Relaxed structures from a DFT study of the reaction O-TaCl4* + NH3 → O-TaCl3(NH2)* + HCl (co-reactant's ligand exchange; following O-H* + TaCl5 → O-TaCl4* + HCl; the grafted Ta is bonded to one O and one OH of the surface) on α-cristobalite SiO2(101) with 4.9 single silanols per nm²

They can include metastable forms and reference structures, such as a clean host or a free molecule. Learned potentials proposed many of the starting structures, and made any amorphous part.

A slab (Cl4H18NO64Si32Ta), relaxed in r2SCAN+rVV10 with the first 40 atoms held:
120
Lattice="12.8567 0 0 -2.0524 12.6918 0 0 0 25" pbc="T T F"
H 7.08 2.814 6
H 3.353 5.987 6
H -0.375 9.16 6
H 8.755 12.333 6
H 1.73 0.184 6.474
H 10.859 3.357 6.474
H 7.132 6.53 6.474
H 3.405 9.703 6.474
O 5.86 1.102 7.332
O 2.133 4.275 7.332
O 11.262 7.448 7.332
O 7.535 10.621 7.332
Si 6.589 2.542 7.355
Si 2.862 5.715 7.355
Si -0.866 8.888 7.355
Si 8.264 12.061 7.355
Si 2.254 0.295 7.843
O 9.267 0.518 7.774
Si 11.383 3.467 7.843
O 5.539 3.691 7.774
Si 7.656 6.64 7.843
O 1.812 6.864 7.774
Si 3.929 9.813 7.843
O 10.941 10.037 7.774
O 0 2.816 7.898
O 9.129 5.989 7.898
O 5.402 9.162 7.898
O 1.675 12.335 7.898
Si 5.232 0.017 8.345
O 2.383 1.84 8.29
Si 1.505 3.19 8.345
O 11.512 5.013 8.29
Si 10.634 6.363 8.345
O 7.785 8.186 8.29
Si 6.907 9.536 8.345
O 4.058 11.358 8.29
O 7.806 2.577 8.414
O 4.078 5.75 8.414
O 0.351 8.923 8.414
O 9.481 12.096 8.414
Si 9.108 1.721 8.849
Si 10.775 11.238 8.85
O 10.409 2.677 8.863
Si 5.379 4.891 8.853
O 6.679 5.849 8.863
Si 1.649 8.064 8.85
O 2.951 9.021 8.866
O -0.771 12.185 8.866
O 5.236 0.631 9.84
O 1.544 3.838 9.818
O 10.678 7.012 9.819
O 6.911 10.17 9.831
O 8.934 1.147 10.347
O 5.205 4.299 10.346
O 1.453 7.488 10.348
O 10.53 10.674 10.342
O 0.193 2.091 11.223
O 9.247 5.321 11.209
Si 4.64 0.4 11.32
Si 0.909 3.543 11.266
Si 10.028 6.738 11.264
O 5.516 8.508 11.3
Si 6.302 9.924 11.303
O 1.841 11.651 11.353
O -0.16 4.701 11.618
O 9.005 7.929 11.624
O 3.608 1.582 11.692
O 5.295 11.123 11.693
Si 9.472 1.358 11.861
Si 5.718 4.501 11.87
Si 1.953 7.63 11.878
O -0.299 10.171 11.929
Si 11.081 10.822 11.855
O 10.942 0.73 12.059
O 7.195 3.888 12.09
O 3.437 7.033 12.073
O 9.597 2.922 12.241
O 5.836 6.069 12.235
Si 8.735 4.282 12.349
O 2.056 9.185 12.332
O -1.613 12.369 12.296
O 5.841 0.458 12.4
Si 12.486 1.075 12.361
O 2.081 3.608 12.375
O 11.198 6.737 12.382
Si 4.972 7.423 12.376
O 7.496 9.942 12.389
Si 1.204 10.556 12.35
O 8.437 0.595 12.835
Si 3.39 2.756 12.795
O 4.687 3.723 12.84
Si -0.364 5.841 12.753
O 0.937 6.803 12.824
Si 8.791 9.055 12.77
O 10.083 10.027 12.845
Si 5.111 12.298 12.787
O -0.191 1.791 13.813
O 8.937 4.973 13.812
O 5.078 8.026 13.883
O 1.249 11.158 13.863
O 3.008 2.156 14.248
H 9.832 4.92 14.175
O -0.722 5.14 14.176
H 5.967 8.199 14.218
O 8.431 8.35 14.188
O 4.893 11.6 14.241
H 0.655 1.648 14.258
H -0.369 4.256 14.33
H 8.774 7.464 14.347
H 3.62 1.59 14.739
H 3.652 10.169 14.882
H 4.471 12.16 14.909
H 2.774 8.8 14.971
Cl -0.122 8.927 15.319
N 2.947 9.683 15.445
Ta 1.029 10.898 15.727
Cl -0.797 12.256 16.014
Cl 4.645 0.016 16.103
H 3.376 9.455 16.336
Cl 1.304 10.282 17.968

A slab (Cl4H18NO64Si32Ta), relaxed in r2SCAN+rVV10 with the first 40 atoms held:
120
Lattice="12.8567 0 0 -2.0524 12.6918 0 0 0 25" pbc="T T F"
H 7.08 2.814 6
H 3.353 5.987 6
H -0.375 9.16 6
H 8.755 12.333 6
H 1.73 0.184 6.474
H 10.859 3.357 6.474
H 7.132 6.53 6.474
H 3.405 9.703 6.474
O 5.86 1.102 7.332
O 2.133 4.275 7.332
O 11.262 7.448 7.332
O 7.535 10.621 7.332
Si 6.589 2.542 7.355
Si 2.862 5.715 7.355
Si -0.866 8.888 7.355
Si 8.264 12.061 7.355
Si 2.254 0.295 7.843
O 9.267 0.518 7.774
Si 11.383 3.467 7.843
O 5.539 3.691 7.774
Si 7.656 6.64 7.843
O 1.812 6.864 7.774
Si 3.929 9.813 7.843
O 10.941 10.037 7.774
O 0 2.816 7.898
O 9.129 5.989 7.898
O 5.402 9.162 7.898
O 1.675 12.335 7.898
Si 5.232 0.017 8.345
O 2.383 1.84 8.29
Si 1.505 3.19 8.345
O 11.512 5.013 8.29
Si 10.634 6.363 8.345
O 7.785 8.186 8.29
Si 6.907 9.536 8.345
O 4.058 11.358 8.29
O 7.806 2.577 8.414
O 4.078 5.75 8.414
O 0.351 8.923 8.414
O 9.481 12.096 8.414
Si 9.104 1.72 8.846
Si 1.646 8.063 8.849
Si 10.776 11.239 8.845
O 10.409 2.672 8.865
Si 5.38 4.894 8.853
O 6.682 5.848 8.863
O 2.951 9.017 8.866
O -0.772 12.189 8.866
O 5.253 0.614 9.849
O 1.558 3.814 9.832
O 10.663 7.008 9.823
O 6.955 10.165 9.83
O 8.891 1.14 10.336
O 1.421 7.472 10.336
O 10.539 10.668 10.332
O 5.203 4.337 10.358
O 9.307 5.289 11.246
O 5.542 8.466 11.227
Si 4.658 0.38 11.329
O 0.149 2.127 11.253
Si 0.929 3.544 11.289
Si 10.044 6.73 11.284
Si 6.332 9.879 11.286
O 1.814 11.66 11.363
O -0.103 4.731 11.64
O 3.65 1.587 11.689
O 9.002 7.901 11.662
O 5.305 11.073 11.651
Si 9.449 1.315 11.843
Si 11.087 10.826 11.843
Si 5.732 4.531 11.879
Si 1.953 7.631 11.854
O -0.301 10.161 11.935
O 10.918 0.659 11.97
O 3.431 6.996 11.989
O 7.204 3.903 12.064
Si 12.441 1.056 12.325
O 9.583 2.87 12.254
O 5.828 6.088 12.303
Si 4.946 7.441 12.326
O 2.084 9.19 12.264
Si 1.206 10.539 12.35
O -1.61 12.38 12.274
O 5.849 0.387 12.425
O 2.091 3.548 12.414
Si 8.749 4.251 12.364
O 11.232 6.756 12.379
O 7.483 9.868 12.416
O 8.439 0.533 12.83
Si 3.444 2.748 12.803
O 4.707 3.745 12.847
Si -0.336 5.869 12.772
O 0.956 6.841 12.85
Si 8.824 9.041 12.807
O 10.073 10.066 12.83
Si 5.125 12.221 12.774
O -0.258 1.78 13.78
O 8.891 4.909 13.842
O 5.069 8.218 13.753
O 1.239 11.085 13.881
H 9.784 5.018 14.192
O -0.694 5.164 14.193
O 4.906 11.544 14.241
O 3.324 2.116 14.297
H -0.346 4.278 14.34
O 8.73 8.404 14.286
H 5.072 10.595 14.308
H 8.239 7.587 14.4
H 4.399 8.062 14.425
H -0.19 1.198 14.545
H 2.488 1.695 14.538
H 4.314 0.613 15.269
H 3.428 12.144 15.349
Cl -0.634 9.241 15.539
Ta 0.991 10.834 15.744
Cl 2.802 9.334 15.815
N 2.566 12.479 15.791
Cl -0.555 12.658 15.816
H 4.84 0.082 16.736
Cl 1.085 10.946 18.082

A slab (Cl4H18NO64Si32Ta), relaxed in r2SCAN+rVV10 with the first 40 atoms held:
120
Lattice="12.8567 0 0 -2.0524 12.6918 0 0 0 25" pbc="T T F"
H 7.08 2.814 6
H 3.353 5.987 6
H -0.375 9.16 6
H 8.755 12.333 6
H 1.73 0.184 6.474
H 10.859 3.357 6.474
H 7.132 6.53 6.474
H 3.405 9.703 6.474
O 5.86 1.102 7.332
O 2.133 4.275 7.332
O 11.262 7.448 7.332
O 7.535 10.621 7.332
Si 6.589 2.542 7.355
Si 2.862 5.715 7.355
Si -0.866 8.888 7.355
Si 8.264 12.061 7.355
Si 2.254 0.295 7.843
O 9.267 0.518 7.774
Si 11.383 3.467 7.843
O 5.539 3.691 7.774
Si 7.656 6.64 7.843
O 1.812 6.864 7.774
Si 3.929 9.813 7.843
O 10.941 10.037 7.774
O 0 2.816 7.898
O 9.129 5.989 7.898
O 5.402 9.162 7.898
O 1.675 12.335 7.898
Si 5.232 0.017 8.345
O 2.383 1.84 8.29
Si 1.505 3.19 8.345
O 11.512 5.013 8.29
Si 10.634 6.363 8.345
O 7.785 8.186 8.29
Si 6.907 9.536 8.345
O 4.058 11.358 8.29
O 7.806 2.577 8.414
O 4.078 5.75 8.414
O 0.351 8.923 8.414
O 9.481 12.096 8.414
Si 9.108 1.72 8.848
Si 1.65 8.065 8.849
Si 10.775 11.238 8.849
O 10.408 2.677 8.863
Si 5.379 4.891 8.852
O 6.679 5.85 8.863
O 2.952 9.021 8.866
O -0.771 12.185 8.866
O 5.237 0.631 9.84
O 1.543 3.837 9.819
O 10.675 7.013 9.819
O 6.912 10.171 9.83
O 8.934 1.141 10.344
O 5.207 4.298 10.345
O 1.452 7.487 10.346
O 10.531 10.67 10.34
O 0.196 2.09 11.227
O 9.254 5.318 11.214
Si 4.645 0.397 11.322
Si 0.913 3.541 11.27
Si 10.032 6.737 11.268
O 5.527 8.503 11.3
Si 6.307 9.922 11.302
O 1.846 11.649 11.354
O -0.155 4.7 11.626
O 9.007 7.925 11.635
O 3.611 1.577 11.696
O 5.294 11.116 11.695
Si 9.477 1.351 11.856
Si 5.725 4.497 11.869
Si 1.96 7.628 11.874
O -0.293 10.164 11.921
Si 11.088 10.818 11.85
O 10.946 0.718 12.05
O 7.201 3.883 12.086
O 3.444 7.03 12.062
O 9.605 2.915 12.233
O 5.843 6.064 12.238
Si 8.742 4.274 12.349
O 2.064 9.183 12.329
Si 1.207 10.551 12.348
O -1.602 12.366 12.288
O 5.848 0.455 12.4
Si 12.489 1.067 12.358
O 2.087 3.606 12.376
O 11.205 6.739 12.381
Si 4.978 7.418 12.373
O 7.501 9.945 12.387
O 8.444 0.589 12.832
Si 3.395 2.753 12.798
O 4.693 3.719 12.839
Si -0.358 5.845 12.755
O 0.946 6.803 12.823
Si 8.795 9.059 12.773
O 10.091 10.027 12.844
Si 5.116 12.293 12.787
O -0.194 1.773 13.815
O 8.943 4.953 13.816
O 5.073 8.022 13.88
O 1.245 11.151 13.862
H 9.838 4.904 14.177
O -0.719 5.156 14.184
H 5.959 8.199 14.221
O 8.43 8.371 14.198
O 4.903 11.597 14.243
H 0.643 1.614 14.271
O 3.018 2.156 14.253
H -0.338 4.289 14.365
H 8.799 7.501 14.384
H 3.63 1.589 14.74
H 2.779 8.807 14.935
H 3.654 10.177 14.894
H 4.501 12.164 14.916
Cl -0.12 8.915 15.309
N 2.945 9.675 15.437
Ta 1.027 10.887 15.725
Cl -0.804 12.24 16.012
Cl 4.639 0.005 16.109
H 3.368 9.423 16.324
Cl 1.299 10.269 17.965

A slab (Cl4H18NO64Si32Ta), relaxed in r2SCAN+rVV10 with the first 40 atoms held:
120
Lattice="12.8567 0 0 -2.0524 12.6918 0 0 0 25" pbc="T T F"
H 7.08 2.814 6
H 3.353 5.987 6
H -0.375 9.16 6
H 8.755 12.333 6
H 1.73 0.184 6.474
H 10.859 3.357 6.474
H 7.132 6.53 6.474
H 3.405 9.703 6.474
O 5.86 1.102 7.332
O 2.133 4.275 7.332
O 11.262 7.448 7.332
O 7.535 10.621 7.332
Si 6.589 2.542 7.355
Si 2.862 5.715 7.355
Si -0.866 8.888 7.355
Si 8.264 12.061 7.355
Si 2.254 0.294 7.843
O 9.266 0.518 7.774
Si 11.383 3.467 7.843
O 5.539 3.691 7.774
Si 7.656 6.64 7.843
O 1.812 6.864 7.774
Si 3.929 9.813 7.843
O 10.942 10.037 7.774
O 0 2.816 7.898
O 9.129 5.989 7.898
O 5.402 9.162 7.898
O 1.675 12.335 7.898
Si 5.232 0.017 8.345
O 2.383 1.84 8.29
Si 1.505 3.19 8.345
O 11.512 5.013 8.29
Si 10.634 6.363 8.345
O 7.785 8.186 8.29
Si 6.907 9.536 8.345
O 4.058 11.358 8.29
O 7.806 2.577 8.414
O 4.078 5.75 8.414
O 0.351 8.923 8.414
O 9.48 12.096 8.414
Si 9.102 1.719 8.848
Si 5.378 4.893 8.849
Si 1.65 8.064 8.849
Si 10.776 11.241 8.848
O 10.409 2.67 8.866
O 6.681 5.846 8.864
O 2.95 9.022 8.865
O -0.772 12.19 8.866
O 5.264 0.631 9.841
O 1.533 3.806 9.84
O 10.661 6.995 9.831
O 6.961 10.173 9.821
O 8.876 1.141 10.336
O 5.183 4.319 10.344
O 1.459 7.472 10.34
O 10.553 10.687 10.346
O 5.525 8.501 11.24
Si 4.669 0.398 11.32
O 0.166 2.108 11.302
Si 0.932 3.534 11.309
O 9.325 5.278 11.286
Si 10.054 6.722 11.301
Si 6.33 9.906 11.275
O 1.818 11.68 11.332
O 5.315 11.111 11.618
O 3.662 1.604 11.683
O -0.111 4.709 11.689
O 9.017 7.894 11.681
Si 9.444 1.298 11.842
Si 5.748 4.514 11.849
O 10.915 0.639 11.933
Si 2.013 7.653 11.851
O -0.278 10.179 11.947
Si 11.099 10.819 11.859
O 7.208 3.845 11.99
O 3.484 7.024 12.02
O 5.885 6.073 12.243
O 2.124 9.217 12.244
O 9.601 2.852 12.262
Si 5.018 7.428 12.347
Si 1.238 10.559 12.332
O 5.848 0.399 12.426
Si 12.419 1.039 12.36
O 2.106 3.561 12.418
Si 8.733 4.217 12.362
O 11.252 6.739 12.391
O 7.497 9.897 12.386
O -1.625 12.362 12.351
O 8.44 0.526 12.841
Si 3.456 2.762 12.799
O 4.726 3.755 12.843
Si -0.285 5.893 12.776
O 0.995 6.875 12.838
Si 8.811 9.049 12.808
O 10.099 10.026 12.837
Si 5.117 12.217 12.78
O 5.264 8.012 13.841
O 12.532 1.61 13.878
O 8.768 4.827 13.861
O 1.32 11.117 13.86
H 12.311 2.531 14.055
H 4.939 8.892 14.071
H 9.605 5.127 14.226
O -0.515 5.159 14.217
O 4.932 11.393 14.161
O 3.215 2.125 14.276
O 8.648 8.435 14.291
H 7.792 8.05 14.505
H 3.986 1.771 14.741
H 4.403 11.782 14.87
H -1.19 12.277 14.94
H 2.077 0.671 14.98
H -0.238 5.632 15.005
Cl -0.65 9.411 15.356
N -0.373 12.559 15.477
Ta 1.123 10.861 15.726
Cl 2.752 9.251 15.938
Cl 2.669 12.678 16.103
H 1.341 0.203 16.373
Cl 0.542 10.996 17.993

A slab (Cl3H17NO64Si32Ta), relaxed in r2SCAN+rVV10 with the first 40 atoms held:
118
Lattice="12.8567 0 0 -2.0524 12.6918 0 0 0 25" pbc="T T F"
H 7.08 2.814 6
H 3.353 5.987 6
H -0.375 9.16 6
H 8.755 12.333 6
H 1.73 0.184 6.474
H 10.859 3.357 6.474
H 7.132 6.53 6.474
H 3.405 9.703 6.474
O 5.86 1.102 7.332
O 2.133 4.275 7.332
O 11.262 7.448 7.332
O 7.535 10.621 7.332
Si 6.589 2.542 7.355
Si 2.862 5.715 7.355
Si -0.866 8.888 7.355
Si 8.264 12.061 7.355
Si 2.254 0.295 7.843
O 9.267 0.518 7.774
Si 11.383 3.467 7.843
O 5.539 3.691 7.774
Si 7.656 6.64 7.843
O 1.812 6.864 7.774
Si 3.929 9.813 7.843
O 10.941 10.037 7.774
O 0 2.816 7.898
O 9.129 5.989 7.898
O 5.402 9.162 7.898
O 1.675 12.335 7.898
Si 5.232 0.017 8.345
O 2.383 1.84 8.29
Si 1.505 3.19 8.345
O 11.512 5.013 8.29
Si 10.634 6.363 8.345
O 7.785 8.186 8.29
Si 6.907 9.536 8.345
O 4.058 11.358 8.29
O 7.806 2.577 8.414
O 4.078 5.75 8.414
O 0.351 8.923 8.414
O 9.481 12.096 8.414
Si 1.647 8.063 8.841
Si 9.106 1.719 8.855
O 10.407 2.675 8.864
Si 5.376 4.891 8.854
O 6.679 5.846 8.863
O 2.949 9.021 8.867
Si 10.787 11.238 8.856
O -0.774 12.201 8.86
O 5.227 0.672 9.822
O 1.525 3.865 9.802
O 10.627 7.001 9.829
O 6.931 10.169 9.828
O 5.174 4.312 10.348
O 1.421 7.453 10.318
O 8.929 1.143 10.359
O 10.672 10.665 10.364
O 0.068 2.216 11.216
Si 0.847 3.636 11.239
Si 4.575 0.465 11.277
O 9.203 5.383 11.321
Si 9.987 6.8 11.299
O 5.471 8.527 11.267
Si 6.279 9.926 11.28
O 1.744 11.734 11.287
O -0.173 4.841 11.568
O 8.993 8.027 11.639
O 5.252 11.146 11.59
O 3.577 1.668 11.652
Si 1.94 7.654 11.83
Si 9.424 1.372 11.887
Si 5.672 4.53 11.877
Si -1.736 10.921 11.905
O 3.41 7.031 12.031
O 10.896 0.771 12.141
O 7.133 3.887 12.087
O 5.816 6.098 12.229
O 2.078 9.23 12.176
O -1.618 12.498 12.226
O 9.515 2.934 12.255
O 2.016 3.68 12.346
O -0.269 10.32 12.252
O 5.771 0.449 12.37
Si 12.443 1.172 12.366
Si 8.659 4.301 12.407
O 11.179 6.831 12.393
Si 4.941 7.444 12.36
O 7.433 9.97 12.406
Si 1.304 10.627 12.377
Si -0.382 5.936 12.747
Si 5.042 12.299 12.693
O 8.383 0.556 12.843
Si 3.318 2.825 12.772
O 0.909 6.923 12.839
Si 8.788 9.156 12.794
O 10.041 10.177 12.837
O 4.616 3.784 12.851
O -0.177 1.863 13.821
O 1.803 11.183 13.841
O 8.761 4.903 13.903
O 5.156 8.032 13.85
O 4.701 11.535 14.142
H 0.731 1.836 14.162
O 2.87 2.192 14.191
O -0.695 5.201 14.158
H -0.4 4.29 14.272
H 9.633 5.108 14.258
O 8.662 8.523 14.271
H 4.447 8.568 14.257
H 7.879 8.002 14.471
H 3.53 1.743 14.749
H 2.237 8.665 14.684
H 5.439 11.363 14.744
N 2.907 9.18 15.245
Ta 2.785 11.167 15.456
Cl 5.153 0.849 15.74
H 3.286 8.583 15.969
Cl 1.024 11.188 16.893
Cl 4.548 10.793 16.991

A slab (Cl3H17NO64Si32Ta), relaxed in r2SCAN+rVV10 with the first 40 atoms held:
118
Lattice="12.8567 0 0 -2.0524 12.6918 0 0 0 25" pbc="T T F"
H 7.08 2.814 6
H 3.353 5.987 6
H -0.375 9.16 6
H 8.755 12.333 6
H 1.73 0.184 6.474
H 10.859 3.357 6.474
H 7.132 6.53 6.474
H 3.405 9.703 6.474
O 5.86 1.102 7.332
O 2.133 4.275 7.332
O 11.262 7.448 7.332
O 7.535 10.621 7.332
Si 6.589 2.542 7.355
Si 2.862 5.715 7.355
Si -0.866 8.888 7.355
Si 8.264 12.061 7.355
Si 2.254 0.295 7.843
O 9.267 0.518 7.774
Si 11.383 3.467 7.843
O 5.539 3.691 7.774
Si 7.656 6.64 7.843
O 1.812 6.864 7.774
Si 3.929 9.813 7.843
O 10.941 10.037 7.774
O 0 2.816 7.898
O 9.129 5.989 7.898
O 5.402 9.162 7.898
O 1.675 12.335 7.898
Si 5.232 0.017 8.345
O 2.383 1.84 8.29
Si 1.505 3.19 8.345
O 11.512 5.013 8.29
Si 10.634 6.363 8.345
O 7.785 8.186 8.29
Si 6.907 9.536 8.345
O 4.058 11.358 8.29
O 7.806 2.577 8.414
O 4.078 5.75 8.414
O 0.351 8.923 8.414
O 9.481 12.096 8.414
Si 1.651 8.065 8.847
Si 9.105 1.718 8.86
O 10.407 2.674 8.865
Si 5.378 4.892 8.855
O 6.68 5.848 8.863
O 2.951 9.024 8.864
Si 10.783 11.238 8.858
O -0.775 12.197 8.862
O 5.203 0.674 9.819
O 1.505 3.851 9.809
O 10.647 7 9.826
O 6.948 10.194 9.813
O 1.47 7.473 10.34
O 8.911 1.156 10.368
O 5.187 4.333 10.359
O 10.63 10.664 10.364
O 0.029 2.214 11.241
Si 0.814 3.632 11.243
O 5.447 8.541 11.191
Si 6.252 9.947 11.237
Si 4.539 0.48 11.275
O 9.189 5.354 11.261
Si 9.969 6.775 11.268
O 1.672 11.769 11.289
O 5.226 11.154 11.549
O 3.564 1.708 11.644
O -0.202 4.851 11.556
O 8.954 7.993 11.58
Si 9.364 1.36 11.916
Si 5.643 4.569 11.898
Si 1.918 7.716 11.873
Si 11.055 10.905 11.913
O 10.843 0.782 12.177
O 7.108 3.958 12.166
O 5.775 6.143 12.244
O 3.397 7.148 12.177
O 2.013 9.291 12.216
O 9.452 2.924 12.301
O -0.333 10.321 12.253
O -1.702 12.479 12.251
O 5.745 0.458 12.351
Si 12.393 1.172 12.393
O 1.977 3.694 12.355
Si 8.656 4.323 12.406
O 11.126 6.821 12.4
Si 4.953 7.521 12.357
O 7.39 9.965 12.383
Si 1.228 10.689 12.412
Si -0.411 5.945 12.735
Si 8.72 9.107 12.736
Si 4.98 12.264 12.698
Si 3.289 2.847 12.776
O 0.866 6.942 12.829
O 9.98 10.115 12.831
O 8.32 0.53 12.851
O 4.573 3.83 12.855
O -0.207 1.859 13.844
O 5.229 8.25 13.794
O 8.891 5.023 13.858
O 1.667 11.289 13.858
O -0.746 5.203 14.142
H 6.138 8.189 14.127
O 8.355 8.373 14.142
H 4.921 10.467 14.072
O 4.588 11.382 14.061
H 0.7 1.816 14.185
O 2.85 2.21 14.195
H 9.786 4.956 14.218
H -0.35 4.34 14.312
H 8.736 7.505 14.315
H 2.328 8.855 14.563
H 3.535 1.774 14.736
N 2.781 9.371 15.306
Cl 5.337 0.977 15.464
Ta 2.689 11.323 15.482
H 3.376 8.762 15.848
Cl 0.884 11.621 16.844
Cl 4.303 10.977 17.14

A slab (Cl3H17NO64Si32Ta), relaxed in r2SCAN+rVV10 with the first 40 atoms held:
118
Lattice="12.8567 0 0 -2.0524 12.6918 0 0 0 25" pbc="T T F"
H 7.08 2.814 6
H 3.353 5.987 6
H -0.375 9.16 6
H 8.755 12.333 6
H 1.73 0.184 6.474
H 10.859 3.357 6.474
H 7.132 6.53 6.474
H 3.405 9.703 6.474
O 5.86 1.102 7.332
O 2.133 4.275 7.332
O 11.262 7.448 7.332
O 7.535 10.621 7.332
Si 6.589 2.542 7.355
Si 2.862 5.715 7.355
Si -0.866 8.888 7.355
Si 8.264 12.061 7.355
Si 2.254 0.295 7.843
O 9.267 0.518 7.774
Si 11.383 3.467 7.843
O 5.539 3.691 7.774
Si 7.656 6.64 7.843
O 1.812 6.864 7.774
Si 3.929 9.813 7.843
O 10.941 10.037 7.774
O 0 2.816 7.898
O 9.129 5.989 7.898
O 5.402 9.162 7.898
O 1.675 12.335 7.898
Si 5.232 0.017 8.345
O 2.383 1.84 8.29
Si 1.505 3.19 8.345
O 11.512 5.013 8.29
Si 10.634 6.363 8.345
O 7.785 8.186 8.29
Si 6.907 9.536 8.345
O 4.058 11.358 8.29
O 7.806 2.577 8.414
O 4.078 5.75 8.414
O 0.351 8.923 8.414
O 9.481 12.096 8.414
Si 1.648 8.063 8.847
Si 9.104 1.716 8.861
O 10.407 2.672 8.865
Si 5.376 4.893 8.856
O 6.681 5.845 8.864
O 2.952 9.02 8.865
Si 10.785 11.239 8.852
O -0.775 12.199 8.861
O 5.217 0.668 9.824
O 1.515 3.854 9.808
O 10.627 6.991 9.831
O 6.979 10.184 9.817
O 1.429 7.47 10.331
O 8.912 1.143 10.367
O 5.17 4.346 10.364
O 10.646 10.661 10.355
O 0.038 2.204 11.22
Si 0.824 3.621 11.238
O 5.534 8.469 11.161
Si 6.31 9.889 11.246
Si 4.571 0.443 11.281
O 9.228 5.327 11.309
Si 9.985 6.762 11.294
O 1.699 11.737 11.278
O -0.188 4.83 11.57
O 8.967 7.969 11.639
O 5.252 11.073 11.56
O 3.594 1.661 11.674
Si 9.375 1.326 11.914
Si 5.646 4.553 11.901
Si 1.926 7.691 11.854
Si 11.085 10.91 11.896
O 3.406 7.078 12.047
O 7.11 3.923 12.122
O 10.863 0.755 12.156
O 2.053 9.269 12.177
O -0.311 10.303 12.239
O -1.653 12.485 12.229
O 9.446 2.883 12.322
O 1.991 3.655 12.349
O 5.773 6.112 12.305
Si 4.941 7.492 12.31
O 5.778 0.382 12.356
Si 12.409 1.159 12.368
Si 8.651 4.287 12.42
O 11.168 6.82 12.394
O 7.425 9.912 12.409
Si 1.253 10.647 12.387
Si -0.386 5.933 12.746
Si 5.017 12.189 12.698
O 8.35 0.464 12.846
Si 3.303 2.819 12.778
O 0.9 6.916 12.83
Si 8.785 9.105 12.792
O 10.008 10.158 12.825
O 4.588 3.795 12.862
O 5.165 8.323 13.696
O -0.198 1.843 13.826
O 1.679 11.269 13.846
O 8.793 4.95 13.895
H 5.012 10.394 14.039
H 0.721 1.849 14.134
O 4.637 11.296 14.072
O 2.852 2.198 14.206
H 9.686 5.066 14.241
O -0.716 5.196 14.155
H -0.38 4.304 14.29
O 8.702 8.463 14.269
H 8.178 7.668 14.392
H 4.503 8.211 14.398
H 3.538 1.757 14.736
Cl 5.369 0.919 15.388
Cl 2.726 8.922 15.361
Ta 2.69 11.319 15.46
H 0.158 11.541 16.129
N 1.093 11.526 16.515
Cl 4.095 11.084 17.309
H 1.082 11.631 17.521

A slab (Cl3H17NO64Si32Ta), relaxed in r2SCAN+rVV10 with the first 40 atoms held:
118
Lattice="12.8567 0 0 -2.0524 12.6918 0 0 0 25" pbc="T T F"
H 7.08 2.814 6
H 3.353 5.987 6
H -0.375 9.16 6
H 8.755 12.333 6
H 1.73 0.184 6.474
H 10.859 3.357 6.474
H 7.132 6.53 6.474
H 3.405 9.703 6.474
O 5.86 1.102 7.332
O 2.133 4.275 7.332
O 11.262 7.448 7.332
O 7.535 10.621 7.332
Si 6.589 2.542 7.355
Si 2.862 5.715 7.355
Si -0.866 8.888 7.355
Si 8.264 12.061 7.355
Si 2.254 0.294 7.843
O 9.266 0.518 7.774
Si 11.383 3.467 7.843
O 5.539 3.691 7.774
Si 7.656 6.64 7.843
O 1.812 6.864 7.774
Si 3.929 9.813 7.843
O 10.942 10.037 7.774
O 0 2.816 7.898
O 9.129 5.989 7.898
O 5.402 9.162 7.898
O 1.675 12.335 7.898
Si 5.232 0.017 8.345
O 2.383 1.84 8.29
Si 1.505 3.19 8.345
O 11.512 5.013 8.29
Si 10.634 6.363 8.345
O 7.785 8.186 8.29
Si 6.907 9.536 8.345
O 4.058 11.358 8.29
O 7.806 2.577 8.414
O 4.078 5.75 8.414
O 0.351 8.923 8.414
O 9.48 12.096 8.414
Si 1.649 8.063 8.847
Si 9.105 1.716 8.86
O 10.406 2.673 8.866
Si 5.375 4.892 8.855
O 6.681 5.844 8.864
O 2.951 9.022 8.864
Si 10.784 11.238 8.852
O -0.776 12.2 8.861
O 5.222 0.674 9.822
O 1.509 3.855 9.809
O 10.617 6.991 9.833
O 6.977 10.192 9.813
O 1.45 7.469 10.334
O 8.918 1.139 10.364
O 5.165 4.335 10.358
O 10.648 10.651 10.352
O 0.028 2.233 11.246
Si 0.824 3.644 11.247
O 5.538 8.486 11.172
Si 6.307 9.91 11.243
Si 4.571 0.462 11.278
O 9.225 5.352 11.342
Si 9.984 6.784 11.304
O 1.691 11.761 11.277
O -0.174 4.863 11.581
O 8.973 8 11.644
O 5.247 11.092 11.554
O 3.6 1.684 11.668
Si 9.385 1.332 11.908
Si 5.657 4.547 11.889
Si 1.946 7.709 11.855
Si -1.762 10.914 11.887
O 7.116 3.905 12.098
O 3.423 7.098 12.077
O 10.868 0.753 12.159
O 2.073 9.292 12.155
O -0.302 10.307 12.237
O -1.64 12.493 12.195
O 9.463 2.892 12.299
O 5.796 6.11 12.27
Si 4.968 7.49 12.316
O 5.773 0.397 12.36
Si 12.414 1.16 12.374
O 1.998 3.676 12.352
Si 8.649 4.284 12.426
O 11.175 6.852 12.395
O 7.425 9.948 12.403
Si 1.26 10.659 12.378
Si 5.018 12.209 12.693
O 8.351 0.482 12.844
Si 3.309 2.838 12.776
Si -0.377 5.973 12.75
O 0.912 6.952 12.835
Si 8.782 9.139 12.792
O 10.022 10.173 12.83
O 4.598 3.809 12.866
O 5.238 8.281 13.72
O -0.189 1.797 13.849
O 1.681 11.271 13.844
O 8.752 4.899 13.919
H 0.734 1.827 14.141
H 5.054 10.435 14.063
O 4.645 11.32 14.072
O 2.859 2.21 14.203
O -0.712 5.261 14.17
H 9.629 5.086 14.273
O 8.671 8.513 14.275
H -0.275 4.432 14.386
H 4.556 8.201 14.408
H 7.92 7.945 14.463
H 3.544 1.768 14.732
Cl 2.758 8.918 15.321
Cl 5.354 0.917 15.412
Ta 2.691 11.314 15.456
H 0.159 11.503 16.136
N 1.096 11.491 16.518
Cl 4.104 11.072 17.301
H 1.087 11.577 17.526
